Relaxed structures: C2/m Ga2O3(100) on I4/m Ga2Te5(121)

4 cells of Ga2O3(100) on 1 of Ga2Te5(121), with [01-1] along [1-11]; the film is strained by +1.8% and −3.4% in the plane and +0.9% along its normal. The learned potential PET-MAD placed the film on the substrate, for up to three pairs of terminations. DFT then relaxed up to 6 Å on each side of the interface, with the rest of the substrate held and the rest of the film rigid, and the same atoms of each slab alone.

The interface (78 Ga, 96 O and 35 Te atoms), relaxed in r2SCAN+rVV10:
209
Lattice="6.6256 0 0 1.2965 10.4716 0 0 0 60.48" pbc="T T F"
Te 4.111 6.015 7.888
Te 2.813 0.033 8.317
Te 1.374 3.421 8.453
Te 5.681 1.814 8.641
Ga 6.493 5.465 8.597
Te 7.562 7.822 8.977
Ga 4.904 8.168 9.133
Ga 2.094 0.232 10.788
Te 6.044 0.561 11.108
Te 5.899 4.985 11.546
Te 1.779 6.803 11.705
Te 4.268 8.408 11.748
Te 2.836 2.398 12.133
Ga 6.865 2.735 12.454
Ga 5.089 5.203 14.042
Te 2.478 5.513 14.344
Te 2.351 9.957 14.708
Te 3.553 1.201 14.837
Te 6.051 2.916 14.966
Te 5.924 7.36 15.329
Ga 3.313 7.67 15.631
Ga 1.536 10.138 17.22
Te 5.551 10.449 17.522
Te 4.128 4.421 17.885
Te 6.626 6.136 18.014
Te 2.498 7.851 18.143
Te 1.075 1.824 18.507
Ga 5.089 2.135 18.809
Ga 3.313 4.602 20.397
Te 0.701 4.913 20.699
Te 7.2 9.357 21.063
Te 1.776 0.6 21.192
Te 4.274 2.316 21.32
Te 4.148 6.76 21.684
Ga 1.536 7.07 21.986
Ga 6.314 9.528 23.54
Te 3.733 9.887 23.882
Te 2.296 3.926 24.186
Te 4.831 5.578 24.383
Te 7.311 7.298 24.471
Te 5.852 1.245 24.863
Ga 3.183 1.639 25.135
Ga 1.573 4.151 26.752
Te 5.617 4.501 27.215
Te 6.231 0.083 27.362
Te 5.264 8.812 27.379
Te 2.438 1.851 27.592
Te 2.495 6.41 27.758
Ga 6.588 6.761 28.224
O 6.862 6.807 30.267
O 0.105 0.078 30.532
O 5.393 2.669 30.532
O 1.762 4.113 30.472
O 4.104 5.238 30.524
Ga 2.318 6.004 30.53
O 3.104 1.517 30.596
O 2.666 7.95 30.577
O 5.731 9.418 30.593
Ga 4.911 0.815 30.81
Ga 3.577 3.386 30.775
Ga 7.526 8.697 30.813
Ga 1.593 0.808 31.409
Ga 6.895 3.422 31.355
Ga 5.525 6.024 31.39
Ga 4.209 8.67 31.385
O 0.924 2.128 32.486
O 6.267 4.752 32.46
O 2.18 6.017 32.525
O 4.894 7.354 32.466
O 3.541 9.962 32.501
O 4.896 0.792 32.705
O 3.553 3.398 32.666
O 7.468 8.616 32.678
Ga 2.877 4.754 33.655
Ga 1.588 7.301 33.681
Ga 4.236 2.118 33.756
Ga 6.865 9.952 33.761
Ga 0.846 2.082 34.424
Ga 6.137 4.698 34.414
Ga 4.806 7.307 34.419
Ga 3.464 9.919 34.434
O 4.353 5.449 34.512
O 3.027 8.042 34.54
O 0.406 0.208 34.575
O 2.761 1.388 34.624
O 5.704 2.841 34.571
O 1.44 4.023 34.605
O 6.736 6.618 34.607
O 5.385 9.233 34.625
O 1.017 2.168 36.447
O 6.311 4.786 36.447
O 4.978 7.404 36.447
O 3.646 10.022 36.447
O 4.748 0.723 36.529
O 3.416 3.341 36.529
O 2.084 5.958 36.529
O 7.377 8.576 36.529
Ga 2.965 1.469 36.627
Ga 1.632 4.087 36.627
Ga 6.926 6.705 36.627
Ga 5.593 9.323 36.627
Ga 6.197 1.451 37.405
Ga 4.865 4.069 37.405
Ga 3.533 6.687 37.405
Ga 2.201 9.305 37.405
O 0.278 0.162 38.492
O 5.571 2.78 38.492
O 4.239 5.398 38.492
O 2.907 8.016 38.492
O 2.847 1.418 38.561
O 1.515 4.036 38.561
O 6.809 6.654 38.561
O 5.476 9.272 38.561
Ga 3.554 0.13 39.647
Ga 2.221 2.748 39.647
Ga 0.889 5.365 39.647
Ga 6.182 7.983 39.647
Ga 0.162 0.111 40.425
Ga 5.455 2.729 40.425
Ga 4.123 5.347 40.425
Ga 2.791 7.965 40.425
O 5.003 0.858 40.522
O 3.671 3.476 40.522
O 2.339 6.094 40.522
O 7.632 8.712 40.522
O 0.777 2.031 40.605
O 6.071 4.649 40.605
O 4.738 7.267 40.605
O 3.406 9.885 40.605
O 0.355 0.202 42.444
O 5.648 2.82 42.444
O 4.316 5.438 42.444
O 2.983 8.056 42.444
O 2.753 1.375 42.526
O 1.421 3.992 42.526
O 6.714 6.61 42.526
O 5.382 9.228 42.526
Ga 0.97 2.121 42.624
Ga 6.263 4.739 42.624
Ga 4.931 7.357 42.624
Ga 3.598 9.975 42.624
Ga 4.203 2.103 43.402
Ga 2.87 4.721 43.402
Ga 1.538 7.339 43.402
Ga 6.831 9.957 43.402
O 4.909 0.814 44.489
O 3.576 3.432 44.489
O 2.244 6.05 44.489
O 7.538 8.668 44.489
O 0.853 2.07 44.557
O 6.146 4.688 44.557
O 4.814 7.306 44.557
O 3.482 9.924 44.557
Ga 1.559 0.781 45.644
Ga 6.852 3.399 45.644
Ga 5.52 6.017 45.644
Ga 4.188 8.635 45.644
Ga 4.793 0.763 46.422
Ga 3.461 3.381 46.422
Ga 2.128 5.999 46.422
Ga 7.422 8.617 46.422
O 3.009 1.51 46.519
O 1.676 4.128 46.519
O 6.97 6.746 46.519
O 5.638 9.364 46.519
O 0.115 0.065 46.602
O 5.408 2.683 46.602
O 4.076 5.301 46.602
O 2.744 7.919 46.602
O 4.986 0.84 48.431
O 3.654 3.458 48.431
O 2.321 6.076 48.431
O 7.615 8.694 48.431
O 0.718 2.017 48.493
O 6.012 4.635 48.493
O 4.679 7.253 48.493
O 3.347 9.87 48.493
Ga 0.281 0.153 48.649
Ga 5.574 2.771 48.649
Ga 4.242 5.389 48.649
Ga 2.91 8.006 48.649
Ga 3.516 0.119 49.316
Ga 2.184 2.737 49.316
Ga 0.852 5.355 49.316
Ga 6.145 7.973 49.316
O 2.882 1.444 50.382
O 1.549 4.062 50.382
O 6.843 6.68 50.382
O 5.51 9.298 50.382
O 0.194 0.109 50.598
O 5.487 2.727 50.598
O 4.155 5.345 50.598
O 2.823 7.963 50.598
Ga 6.161 1.423 51.707
Ga 4.829 4.041 51.707
Ga 3.497 6.659 51.707
Ga 2.165 9.277 51.707
Ga 2.855 1.428 52.276
Ga 1.523 4.046 52.276
Ga 6.816 6.664 52.276
Ga 5.484 9.281 52.276
O 1.042 2.166 52.548
O 6.335 4.784 52.548
O 5.003 7.402 52.548
O 3.671 10.019 52.548
O 4.663 0.688 52.569
O 3.331 3.306 52.569
O 1.999 5.923 52.569
O 7.292 8.541 52.569

The strained slab of C2/m Ga2O3(100) alone (64 Ga and 96 O atoms), relaxed in r2SCAN+rVV10:
160
Lattice="6.6256 0 0 1.2965 10.4716 0 0 0 35.84" pbc="T T F"
O 0.081 0.081 6.911
O 3.085 1.558 6.892
O 5.374 2.699 6.912
O 1.753 4.176 6.892
O 4.042 5.316 6.911
O 7.045 6.794 6.891
O 2.709 7.934 6.911
O 5.714 9.412 6.892
Ga 4.893 0.818 7.174
Ga 3.561 3.436 7.174
Ga 2.228 6.054 7.173
Ga 7.522 8.672 7.173
Ga 1.587 0.822 7.75
Ga 6.88 3.44 7.75
Ga 5.548 6.058 7.75
Ga 4.215 8.676 7.75
O 0.93 2.136 8.856
O 6.223 4.755 8.856
O 4.891 7.372 8.856
O 3.559 9.99 8.856
O 4.87 0.804 9.066
O 3.538 3.422 9.066
O 2.206 6.04 9.065
O 7.499 8.658 9.066
Ga 4.238 2.13 10.132
Ga 2.905 4.748 10.132
Ga 1.573 7.366 10.132
Ga 6.867 9.984 10.132
Ga 0.847 2.097 10.806
Ga 6.14 4.715 10.806
Ga 4.808 7.332 10.806
Ga 3.476 9.95 10.806
O 0.41 0.233 10.952
O 2.765 1.408 11.013
O 5.703 2.851 10.952
O 1.433 4.026 11.013
O 4.371 5.468 10.952
O 6.726 6.644 11.013
O 3.039 8.086 10.952
O 5.394 9.262 11.013
O 1.015 2.187 12.844
O 6.309 4.805 12.844
O 4.976 7.423 12.844
O 3.644 10.041 12.844
O 4.746 0.742 12.925
O 3.414 3.36 12.925
O 2.082 5.977 12.925
O 7.375 8.595 12.925
Ga 2.963 1.488 13.024
Ga 1.63 4.106 13.024
Ga 6.924 6.724 13.024
Ga 5.591 9.342 13.024
Ga 6.195 1.47 13.802
Ga 4.863 4.088 13.802
Ga 3.531 6.706 13.802
Ga 2.199 9.324 13.802
O 0.276 0.181 14.888
O 5.569 2.799 14.888
O 4.237 5.417 14.888
O 2.905 8.035 14.888
O 2.845 1.437 14.957
O 1.513 4.055 14.957
O 6.806 6.673 14.957
O 5.474 9.291 14.957
Ga 3.552 0.149 16.044
Ga 2.219 2.767 16.044
Ga 0.887 5.385 16.044
Ga 6.18 8.002 16.044
Ga 0.16 0.13 16.822
Ga 5.453 2.748 16.822
Ga 4.121 5.366 16.822
Ga 2.789 7.984 16.822
O 5.001 0.877 16.919
O 3.669 3.495 16.919
O 2.337 6.113 16.919
O 7.63 8.731 16.919
O 0.775 2.05 17.002
O 6.069 4.668 17.002
O 4.736 7.286 17.002
O 3.404 9.904 17.002
O 0.353 0.221 18.841
O 5.646 2.839 18.841
O 4.314 5.457 18.841
O 2.981 8.075 18.841
O 2.751 1.394 18.922
O 1.419 4.011 18.922
O 6.712 6.629 18.922
O 5.38 9.247 18.922
Ga 0.968 2.14 19.02
Ga 6.261 4.758 19.02
Ga 4.929 7.376 19.02
Ga 3.596 9.994 19.02
Ga 4.201 2.122 19.799
Ga 2.868 4.74 19.799
Ga 1.536 7.358 19.799
Ga 6.829 9.976 19.799
O 4.907 0.833 20.885
O 3.574 3.451 20.885
O 2.242 6.069 20.885
O 7.536 8.687 20.885
O 0.851 2.089 20.954
O 6.144 4.707 20.954
O 4.812 7.325 20.954
O 3.479 9.943 20.954
Ga 1.557 0.801 22.041
Ga 6.85 3.418 22.041
Ga 5.518 6.036 22.041
Ga 4.186 8.654 22.041
Ga 4.791 0.782 22.819
Ga 3.459 3.4 22.819
Ga 2.126 6.018 22.819
Ga 7.42 8.636 22.819
O 3.007 1.529 22.916
O 1.674 4.147 22.916
O 6.968 6.765 22.916
O 5.636 9.383 22.916
O 0.113 0.084 22.999
O 5.406 2.702 22.999
O 4.074 5.32 22.999
O 2.742 7.938 22.999
O 4.984 0.86 24.828
O 3.651 3.477 24.828
O 2.319 6.095 24.828
O 7.613 8.713 24.828
O 0.716 2.036 24.89
O 6.01 4.654 24.89
O 4.677 7.272 24.89
O 3.345 9.89 24.89
Ga 0.279 0.172 25.046
Ga 5.572 2.79 25.046
Ga 4.24 5.408 25.046
Ga 2.908 8.025 25.046
Ga 3.514 0.139 25.712
Ga 2.182 2.756 25.712
Ga 0.85 5.374 25.712
Ga 6.143 7.992 25.712
O 2.88 1.463 26.779
O 1.547 4.081 26.779
O 6.841 6.699 26.779
O 5.508 9.317 26.779
O 0.192 0.129 26.994
O 5.485 2.746 26.994
O 4.153 5.364 26.994
O 2.821 7.982 26.994
Ga 6.159 1.442 28.103
Ga 4.827 4.06 28.103
Ga 3.495 6.678 28.103
Ga 2.163 9.296 28.103
Ga 2.853 1.447 28.673
Ga 1.521 4.065 28.673
Ga 6.814 6.683 28.673
Ga 5.482 9.3 28.673
O 1.04 2.185 28.945
O 6.333 4.803 28.945
O 5.001 7.421 28.945
O 3.669 10.039 28.945
O 4.661 0.707 28.966
O 3.329 3.325 28.966
O 1.997 5.943 28.966
O 7.29 8.56 28.966
